Relaxed structures: Ti2W3

In Ti2W3, every Ti atom was replaced by Nb, Hf or Ta. Each began in the structure of Ti2W3, and the atoms and the lattice relaxed within its symmetry.

Ti2W3 (R-3m), relaxed in r2SCAN+SOC (our DFT code):
{"group": "R-3m", "cell": {"a": 4.487, "c": 13.714}, "sites": [["Ti", "6c", 0, 0, 0.2028], ["W", "3a", 0, 0, 0], ["W", "6c", 0, 0, 0.403]]}

Ti2W3 (R-3m), relaxed in OFR2 (VASP):
{"group": "R-3m", "cell": {"a": 4.469, "c": 13.66}, "sites": [["Ti", "6c", 0, 0, 0.2032], ["W", "3a", 0, 0, 0], ["W", "6c", 0, 0, 0.4031]]}

Ti2W3 (R-3m), relaxed in optB88-vdW (CP2K):
{"group": "R-3m", "cell": {"a": 4.495, "c": 13.75}, "sites": [["Ti", "6c", 0, 0, 0.2028], ["W", "3a", 0, 0, 0], ["W", "6c", 0, 0, 0.403]]}

Nb2W3 (R-3m), relaxed in LDA (VASP):
{"group": "R-3m", "cell": {"a": 4.492, "c": 13.755}, "sites": [["Nb", "6c", 0, 0, 0.2009], ["W", "3a", 0, 0, 0], ["W", "6c", 0, 0, 0.4001]]}

Nb2W3 (R-3m), relaxed in r2SCAN+SOC (our DFT code):
{"group": "R-3m", "cell": {"a": 4.539, "c": 13.931}, "sites": [["Nb", "6c", 0, 0, 0.201], ["W", "3a", 0, 0, 0], ["W", "6c", 0, 0, 0.4]]}

Nb2W3 (R-3m), relaxed in OFR2 (VASP):
{"group": "R-3m", "cell": {"a": 4.522, "c": 13.852}, "sites": [["Nb", "6c", 0, 0, 0.201], ["W", "3a", 0, 0, 0], ["W", "6c", 0, 0, 0.4002]]}

Nb2W3 (R-3m), relaxed in HSE06 (our DFT code):
{"group": "R-3m", "cell": {"a": 4.524, "c": 13.9}, "sites": [["Nb", "6c", 0, 0, 0.2012], ["W", "3a", 0, 0, 0], ["W", "6c", 0, 0, 0.4003]]}

Hf2W3 (R-3m), relaxed in PBEsol (our DFT code):
{"group": "R-3m", "cell": {"a": 4.613, "c": 14.055}, "sites": [["Hf", "6c", 0, 0, 0.205], ["W", "3a", 0, 0, 0], ["W", "6c", 0, 0, 0.4032]]}

Hf2W3 (R-3m), relaxed in LDA (VASP):
{"group": "R-3m", "cell": {"a": 4.578, "c": 13.961}, "sites": [["Hf", "6c", 0, 0, 0.2048], ["W", "3a", 0, 0, 0], ["W", "6c", 0, 0, 0.4028]]}

Hf2W3 (R-3m), relaxed in r2SCAN+SOC (our DFT code):
{"group": "R-3m", "cell": {"a": 4.651, "c": 14.133}, "sites": [["Hf", "6c", 0, 0, 0.2052], ["W", "3a", 0, 0, 0], ["W", "6c", 0, 0, 0.404]]}

Hf2W3 (R-3m), relaxed in OFR2 (VASP):
{"group": "R-3m", "cell": {"a": 4.624, "c": 14.056}, "sites": [["Hf", "6c", 0, 0, 0.2053], ["W", "3a", 0, 0, 0], ["W", "6c", 0, 0, 0.4038]]}

Hf2W3 (R-3m), relaxed in HSE06 (our DFT code):
{"group": "R-3m", "cell": {"a": 4.674, "c": 14.058}, "sites": [["Hf", "6c", 0, 0, 0.2058], ["W", "3a", 0, 0, 0], ["W", "6c", 0, 0, 0.4056]]}

Hf2W3 (R-3m), relaxed in optB88-vdW (CP2K):
{"group": "R-3m", "cell": {"a": 4.661, "c": 14.162}, "sites": [["Hf", "6c", 0, 0, 0.2055], ["W", "3a", 0, 0, 0], ["W", "6c", 0, 0, 0.4038]]}

Ta2W3 (R-3m), relaxed in LDA (VASP):
{"group": "R-3m", "cell": {"a": 4.499, "c": 13.75}, "sites": [["Ta", "6c", 0, 0, 0.2014], ["W", "3a", 0, 0, 0], ["W", "6c", 0, 0, 0.4006]]}

Ta2W3 (R-3m), relaxed in r2SCAN+SOC (our DFT code):
{"group": "R-3m", "cell": {"a": 4.544, "c": 13.903}, "sites": [["Ta", "6c", 0, 0, 0.2017], ["W", "3a", 0, 0, 0], ["W", "6c", 0, 0, 0.4008]]}

Ta2W3 (R-3m), relaxed in OFR2 (VASP):
{"group": "R-3m", "cell": {"a": 4.528, "c": 13.848}, "sites": [["Ta", "6c", 0, 0, 0.2016], ["W", "3a", 0, 0, 0], ["W", "6c", 0, 0, 0.4007]]}

Ta2W3 (R-3m), relaxed in HSE06 (our DFT code):
{"group": "R-3m", "cell": {"a": 4.541, "c": 13.864}, "sites": [["Ta", "6c", 0, 0, 0.2018], ["W", "3a", 0, 0, 0], ["W", "6c", 0, 0, 0.4011]]}

Hf2W3 (R-3m), held on the lattice of Ti2W3, relaxed in r2SCAN (our DFT code):
{"group": "R-3m", "cell": {"a": 4.485, "c": 13.724}, "sites": [["Hf", "6c", 0, 0, 0.204], ["W", "3a", 0, 0, 0], ["W", "6c", 0, 0, 0.4022]]}

Hf2W3 (R-3m), held on the lattice of Ti2W3, relaxed in PBEsol (our DFT code):
{"group": "R-3m", "cell": {"a": 4.455, "c": 13.625}, "sites": [["Hf", "6c", 0, 0, 0.2035], ["W", "3a", 0, 0, 0], ["W", "6c", 0, 0, 0.4016]]}

Hf2W3 (R-3m), held on the lattice of Ti2W3, relaxed in LDA (VASP):
{"group": "R-3m", "cell": {"a": 4.423, "c": 13.538}, "sites": [["Hf", "6c", 0, 0, 0.2033], ["W", "3a", 0, 0, 0], ["W", "6c", 0, 0, 0.4014]]}

Hf2W3 (R-3m), held on the lattice of Ti2W3, relaxed in r2SCAN+SOC (our DFT code):
{"group": "R-3m", "cell": {"a": 4.486, "c": 13.716}, "sites": [["Hf", "6c", 0, 0, 0.2037], ["W", "3a", 0, 0, 0], ["W", "6c", 0, 0, 0.4021]]}

Hf2W3 (R-3m), held on the lattice of Ti2W3, relaxed in OFR2 (VASP):
{"group": "R-3m", "cell": {"a": 4.469, "c": 13.662}, "sites": [["Hf", "6c", 0, 0, 0.2039], ["W", "3a", 0, 0, 0], ["W", "6c", 0, 0, 0.4021]]}

Hf2W3 (R-3m), held on the lattice of Ti2W3, relaxed in HSE06 (our DFT code):
{"group": "R-3m", "cell": {"a": 4.492, "c": 13.647}, "sites": [["Hf", "6c", 0, 0, 0.2045], ["W", "3a", 0, 0, 0], ["W", "6c", 0, 0, 0.4031]]}
